Relaxed crystal structures

SbClF2 (Ama2), relaxed in r2SCAN+rVV10:
{"group": "Ama2", "cell": {"a": 7.296, "b": 10.13, "c": 4.595}, "sites": [["Sb", "4b", 0.25, 0.2331, 0], ["Cl", "4b", 0.25, 0.4627, 0.0911], ["F", "8c", 0.0773, 0.2576, 0.6726]]}

SbCH3Cl2 (P21/m), relaxed in r2SCAN+rVV10:
{"group": "P2_1/m", "cell": {"a": 4.106, "b": 8.084, "c": 7.77, "beta": 105.26}, "sites": [["Sb", "2e", 0.929, 0.25, 0.1898], ["Cl", "4f", 0.3475, 0.023, 0.2145], ["C", "2e", 1.0222, 0.25, 0.4743], ["H", "2e", 0.294, 0.25, 0.5327], ["H", "4f", 0.9086, 0.14, 0.515]]}

SbCH3Cl2 (P21/m), relaxed in r2SCAN+D4:
{"group": "P2_1/m", "cell": {"a": 4.306, "b": 9.548, "c": 6.367, "beta": 108.44}, "sites": [["Sb", "2e", 0.9615, 0.25, 0.19], ["Cl", "4f", 0.3585, 0.0626, 0.2171], ["C", "2e", 0.0658, 0.25, 0.5425], ["H", "2e", 0.3304, 0.25, 0.6187], ["H", "4f", 0.9589, 0.1564, 0.5895]]}

SbCH3Cl2 (P21/m), relaxed in r2SCAN+rVV10:
{"group": "P2_1/m", "cell": {"a": 4.252, "b": 9.519, "c": 6.278, "beta": 108.95}, "sites": [["Sb", "2e", 0.9563, 0.25, 0.1887], ["Cl", "4f", 0.3621, 0.062, 0.2173], ["C", "2e", 0.0714, 0.25, 0.548], ["H", "2e", 0.341, 0.25, 0.6239], ["H", "4f", 0.9648, 0.1559, 0.5965]]}

C2SbH6Cl (P21/m), relaxed in r2SCAN+rVV10:
{"group": "P2_1/m", "cell": {"a": 5.747, "b": 7.139, "c": 6.371, "beta": 94.58}, "sites": [["Sb", "2e", 0.764, 0.25, 0.0946], ["Cl", "2e", 0.1898, 0.25, 0.1613], ["C", "4f", 0.7328, 0.0265, 0.3164], ["H", "4f", 0.5523, -0.0212, 0.3083], ["H", "4f", 0.8439, 0.9115, 0.2733], ["H", "4f", 0.7869, 0.0755, 0.4746]]}

SbBrCl2 (Pnma), relaxed in r2SCAN+rVV10:
{"group": "Pnma", "cell": {"a": 8.223, "b": 9.136, "c": 6.353}, "sites": [["Sb", "4c", 0.9841, 0.25, 0.0227], ["Br", "4c", 0.0593, 0.25, 0.6374], ["Cl", "8d", 0.1767, 0.0652, 0.1254]]}

SbICl2 (Pnma), relaxed in r2SCAN+rVV10:
{"group": "Pnma", "cell": {"a": 8.742, "b": 9.113, "c": 6.603}, "sites": [["Sb", "4c", 0.9878, 0.25, 0.019], ["I", "4c", 0.0563, 0.25, 0.6146], ["Cl", "8d", 0.1715, 0.0644, 0.1114]]}

SbC2H5Cl2 (P-1), relaxed in r2SCAN+rVV10:
{"group": "P-1", "cell": {"a": 4.145, "b": 10.132, "c": 7.029, "alpha": 81.15, "beta": 107.48, "gamma": 90.27}, "sites": [["Sb", "2i", 0.9281, 0.2507, 0.1786], ["Cl", "2i", 0.3323, 0.0702, 0.1784], ["Cl", "2i", 0.3569, 0.4237, 0.2165], ["C", "2i", 1.0729, 0.1963, 0.505], ["C", "2i", 1.0389, 0.3036, 0.6274], ["H", "2i", 0.3365, 0.1615, 0.5413], ["H", "2i", 0.928, 0.109, 0.5334], ["H", "2i", 1.1681, 0.2676, 0.7875], ["H", "2i", 0.7761, 0.329, 0.6117], ["H", "2i", 1.1568, 0.3955, 0.5853]]}

SbCH3Cl2 (Pm), relaxed in r2SCAN+rVV10:
{"group": "Pm", "cell": {"a": 4.131, "b": 7.268, "c": 5.822, "beta": 109}, "sites": [["Sb", "1a", 0, 0, 0], ["Cl", "2c", 0.4077, 0.2516, 0.0283], ["C", "1a", 0.1222, 0, 0.3867], ["H", "1a", 0.3998, 0, 0.4668], ["H", "2c", 0.0149, 0.1237, 0.4393]]}

SbBrCl2 (P21/m), relaxed in r2SCAN+rVV10:
{"group": "P2_1/m", "cell": {"a": 4.693, "b": 9.026, "c": 6.211, "beta": 111.23}, "sites": [["Sb", "2e", 0.9944, 0.25, 0.1838], ["Cl", "4f", 0.356, 0.0593, 0.2054], ["Br", "2e", 0.0989, 0.25, 0.6123]]}

SbBr2Cl (Pnma), relaxed in r2SCAN+rVV10:
{"group": "Pnma", "cell": {"a": 7.781, "b": 9.655, "c": 6.764}, "sites": [["Sb", "4c", 0.9822, 0.25, 0.0177], ["Cl", "4c", 0.0696, 0.25, 0.6802], ["Br", "8d", 0.192, 0.0637, 0.1382]]}

SbCH3Cl2 (P21/m), relaxed in r2SCAN+rVV10:
{"group": "P2_1/m", "cell": {"a": 5.003, "b": 8.771, "c": 6.218, "beta": 116.63}, "sites": [["Sb", "2e", 0.9691, 0.25, 0.9931], ["Cl", "4f", 0.1285, 0.0582, 0.7915], ["C", "2e", 0.3891, 0.25, 0.3121], ["H", "2e", 0.57, 0.25, 0.2601], ["H", "4f", 0.3995, 0.148, 0.4156]]}

SbICl2 (Pnma), relaxed in r2SCAN+D4:
{"group": "Pnma", "cell": {"a": 8.889, "b": 9.205, "c": 6.688}, "sites": [["Sb", "4c", 0.9921, 0.25, 0.0164], ["I", "4c", 0.0591, 0.25, 0.6174], ["Cl", "8d", 0.1701, 0.0656, 0.1099]]}

SbICl2 (P21/m), relaxed in r2SCAN+rVV10:
{"group": "P2_1/m", "cell": {"a": 4.54, "b": 9.144, "c": 6.659, "beta": 110.18}, "sites": [["Sb", "2e", 0.9543, 0.25, 0.9913], ["Cl", "4f", 0.1476, 0.0669, 0.8059], ["I", "2e", 0.4723, 0.25, 0.3591]]}

SbICl2 (P-1), relaxed in r2SCAN+rVV10:
{"group": "P-1", "cell": {"a": 7.305, "b": 7.524, "c": 8.716, "alpha": 82.24, "beta": 134.12, "gamma": 120.25}, "sites": [["Sb", "2i", 0.1838, 0.3466, 0.0127], ["I", "2i", 0.5041, 0.1574, 0.2865], ["Cl", "2i", 0.6669, 0.7132, 0.24], ["Cl", "2i", 0.1035, 0.3871, 0.2273]]}

SbICl2 (P21/m), relaxed in rev-vdW-DF2:
{"group": "P2_1/m", "cell": {"a": 4.481, "b": 8.973, "c": 6.703, "beta": 109.52}, "sites": [["Sb", "2e", 0.9451, 0.25, 1.005], ["Cl", "4f", 0.1487, 0.0651, 0.8088], ["I", "2e", 0.4792, 0.25, 0.3661]]}
